Relaxed crystal structures

Rh(BF4)F2 (I4/mcm), relaxed in r2SCAN:
{"group": "I4/mcm", "cell": {"a": 5.635, "c": 12.516}, "sites": [["Rh", "4d", 0, 0.5, 0], ["B", "4b", 0, 0.5, 0.25], ["F", "8h", 0.2521, 0.7521, 0], ["F", "16l", 0.1367, 0.6367, 0.3201]]}

Rh(BF4)F2 (C2/m), relaxed in r2SCAN:
{"group": "C2/m", "cell": {"a": 7.548, "b": 7.141, "c": 7.523, "beta": 85.16}, "sites": [["Rh", "4e", 0.25, 0.25, 0], ["B", "4i", 0.2664, 0, 0.3473], ["F", "4g", 0, 0.3272, 0], ["F", "4i", 0.1898, 0, 0.9076], ["F", "8j", 0.194, 0.1637, 0.2517], ["F", "4i", 0.4435, 0, 0.3225], ["F", "4i", 0.1887, 0, 0.5128]]}

Rh(BF4)F2 (P21/m), relaxed in r2SCAN:
{"group": "P2_1/m", "cell": {"a": 5.293, "b": 6.07, "c": 7.549, "beta": 65.04}, "sites": [["Rh", "2a", 0, 0, 0], ["B", "2e", 0.9406, 0.25, 0.377], ["F", "2e", 0.265, 0.25, 0.9375], ["F", "2e", 0.7683, 0.25, -0.0151], ["F", "4f", 0.8618, 0.0578, 0.2872], ["F", "2e", 0.2166, 0.25, 0.3211], ["F", "2e", 0.7737, 0.25, 0.5675]]}

Rh(BF4)F2 (P-1), relaxed in r2SCAN:
{"group": "P-1", "cell": {"a": 4.918, "b": 5.296, "c": 39.956, "alpha": 87.65, "beta": 87.6, "gamma": 90.58}, "sites": [["Rh", "1a", 0, 0, 0], ["Rh", "1e", 0.5, 0.5, 0], ["Rh", "2i", -0.0329, 0.0535, 0.09], ["Rh", "2i", 0.4679, 0.5544, 0.09], ["Rh", "2i", -0.0667, 0.1083, 0.1795], ["Rh", "2i", 0.4308, 0.6022, 0.1796], ["B", "2i", 0.0922, 0.3876, 0.2462], ["B", "2i", 0.417, 0.6303, 0.3172], ["B", "2i", 0.7841, 0.1136, 0.3587], ["B", "2i", -0.0078, 0.595, 0.4238], ["B", "2i", 0.3623, 0.0771, 0.4642], ["F", "2i", 0.1723, 0.326, 0.9848], ["F", "2i", 0.6632, 0.175, 0.0146], ["F", "2i", 0.1483, 0.0294, 0.0451], ["F", "2i", 0.3194, 0.5246, 0.045], ["F", "2i", 0.64, 0.8799, 0.0747], ["F", "2i", 0.8046, 0.3791, 0.0755], ["F", "2i", 0.296, 0.2274, 0.1051], ["F", "2i", 0.1303, 0.7285, 0.1045], ["F", "2i", 0.6183, 0.5892, 0.135], ["F", "2i", 0.7822, 0.0733, 0.135], ["F", "2i", 0.1084, 0.4292, 0.163], ["F", "2i", 0.2673, 0.9284, 0.1653], ["F", "2i", 0.7518, 0.7866, 0.1959], ["F", "2i", 0.5958, 0.2795, 0.1937], ["F", "2i", 0.0944, 0.1619, 0.2243], ["F", "2i", 0.2439, 0.5946, 0.2252], ["F", "2i", -0.1625, 0.4644, 0.2509], ["F", "2i", 0.2411, 0.3264, 0.2722], ["F", "2i", 1.2031, 0.5822, 0.337], ["F", "2i", 0.4124, 0.8046, 0.2928], ["F", "2i", 0.551, 0.9885, 0.3582], ["F", "2i", 0.6411, 0.4993, 0.3214], ["F", "2i", 0.9758, 0.0751, 0.3359], ["F", "2i", 0.8201, 0.2758, 0.3823], ["F", "2i", 0.1263, 0.9566, 0.4636], ["F", "2i", 0.9785, 0.7729, 0.3999], ["F", "2i", 0.7851, 0.5433, 0.4445], ["F", "2i", 0.2204, 0.4682, 0.4267], ["F", "2i", 0.5513, 0.0383, 0.4411], ["F", "2i", 0.4056, 0.2288, 0.4887]]}

Rh(BF4)F2 (P-1), relaxed in r2SCAN:
{"group": "P-1", "cell": {"a": 4.872, "b": 5.314, "c": 7.29, "alpha": 85.59, "beta": 88.89, "gamma": 92.35}, "sites": [["Rh", "1a", 0, 0, 0], ["Rh", "1e", 0.5, 0.5, 0], ["B", "2i", 0.1674, 0.2605, 0.3628], ["F", "2i", 0.1822, 0.3199, 0.8968], ["F", "2i", 0.669, 0.1755, 0.0719], ["F", "2i", 0.1768, 0.0438, 0.2418], ["F", "2i", 0.3104, 0.4749, 0.2467], ["F", "2i", 0.9058, 0.3179, 0.3875], ["F", "2i", 0.3174, 0.2025, 0.5088]]}

Rh(BF4)F2 (P21/c), relaxed in r2SCAN:
{"group": "P2_1/c", "cell": {"a": 10.666, "b": 4.998, "c": 7.05, "beta": 82.46}, "sites": [["Rh", "4e", 0.1236, 0.2555, 0.7402], ["B", "4e", 0.333, 0.9441, 0.9417], ["F", "4e", 0.1244, 0.4286, 0.9916], ["F", "4e", 0.0368, 0.5782, 0.6572], ["F", "4e", 0.2169, 0.9453, 0.8348], ["F", "4e", 0.2826, 0.0545, 0.1353], ["F", "4e", 0.3609, 0.6883, 0.9652], ["F", "4e", 0.4183, 0.1116, 0.8558]]}

Rh(BF4)F2 (P-1), relaxed in r2SCAN:
{"group": "P-1", "cell": {"a": 5.226, "b": 5.255, "c": 9.767, "alpha": 84.43, "beta": 85.5, "gamma": 119.83}, "sites": [["Rh", "2i", 0.3329, 0.6658, 0], ["B", "2i", 0.2058, 0.8759, 0.3705], ["F", "2i", 0.3147, 0.9641, 0.1068], ["F", "2i", 0.9676, 0.3163, 0.1073], ["F", "2i", 0.6153, 0.6116, 0.1073], ["F", "2i", 0.9555, 0.878, 0.3714], ["F", "2i", 0.4584, 0.1247, 0.3697], ["F", "2i", 0.2046, 0.625, 0.3699]]}

Rh(BF4)F2 (P-1), relaxed in r2SCAN+rVV10:
{"group": "P-1", "cell": {"a": 4.816, "b": 5.293, "c": 6.986, "alpha": 84.4, "beta": 90.41, "gamma": 92.02}, "sites": [["Rh", "1a", 0, 0, 0], ["Rh", "1e", 0.5, 0.5, 0], ["B", "2i", 0.1755, 0.2551, 0.3766], ["F", "2i", 0.1696, 0.3285, 0.8956], ["F", "2i", 0.6654, 0.1689, 0.0761], ["F", "2i", 0.1871, 0.0393, 0.2526], ["F", "2i", 0.3177, 0.4722, 0.2574], ["F", "2i", 0.9092, 0.3102, 0.3977], ["F", "2i", 0.3275, 0.1963, 0.5331]]}

Rh5(BF4)F14 (P-1), relaxed in r2SCAN:
{"group": "P-1", "cell": {"a": 4.884, "b": 5.326, "c": 21.634, "alpha": 83.64, "beta": 89.92, "gamma": 90.6}, "sites": [["Rh", "1a", 0, 0, 0], ["Rh", "1e", 0.5, 0.5, 0], ["Rh", "2i", 0.9961, 0.0062, 0.167], ["Rh", "2i", 0.4967, 0.5072, 0.167], ["Rh", "2i", 0.992, 0.014, 0.3329], ["Rh", "2i", 0.4892, 0.5078, 0.3332], ["B", "2i", 0.1649, 0.2609, 0.4556], ["F", "2i", 0.1665, 0.3331, 0.9717], ["F", "2i", 0.6671, 0.1682, 0.0272], ["F", "2i", 0.164, 0.006, 0.0836], ["F", "2i", 0.3327, 0.5008, 0.0835], ["F", "2i", 0.663, 0.8398, 0.1384], ["F", "2i", 0.8296, 0.3386, 0.14], ["F", "2i", 0.3307, 0.1732, 0.195], ["F", "2i", 0.163, 0.6746, 0.1939], ["F", "2i", 0.6627, 0.5188, 0.2504], ["F", "2i", 0.8248, 0.002, 0.2504], ["F", "2i", 0.16, 0.3432, 0.3024], ["F", "2i", 0.3224, 0.8408, 0.3067], ["F", "2i", 0.8182, 0.6836, 0.3629], ["F", "2i", 0.656, 0.1772, 0.3584], ["F", "2i", 0.1718, 0.0459, 0.4158], ["F", "2i", 0.3165, 0.4748, 0.4182], ["F", "2i", 0.9045, 0.3297, 0.4611], ["F", "2i", 0.3077, 0.1909, 0.5067]]}

Rh(BF4)F2 (P-1), relaxed in r2SCAN:
{"group": "P-1", "cell": {"a": 4.858, "b": 5.346, "c": 15.067, "alpha": 89.34, "beta": 91.31, "gamma": 91.42}, "sites": [["Rh", "2i", 0.2455, 0.2126, 0.3822], ["Rh", "2i", 0.2532, 0.2826, 0.6179], ["B", "2i", 0.0545, 0.9159, 0.2059], ["B", "2i", 0.3241, 0.6446, 0.9158], ["F", "2i", 0.0607, 0.1443, 0.2636], ["F", "2i", 0.0826, 0.8945, 0.4263], ["F", "2i", 0.0829, 0.6036, 0.5816], ["F", "2i", 0.0798, 0.5345, 0.9095], ["F", "2i", 0.0901, 0.2837, 0.739], ["F", "2i", 0.1088, 0.0314, 0.8639], ["F", "2i", 0.3095, 0.8425, 0.1935], ["F", "2i", 0.414, 0.5302, 0.3379], ["F", "2i", 0.4225, 0.2659, 0.4999], ["F", "2i", 0.4229, 0.9638, 0.6536], ["F", "2i", 0.4121, 0.7408, 0.9915], ["F", "2i", 0.4852, 0.6494, 0.8467]]}
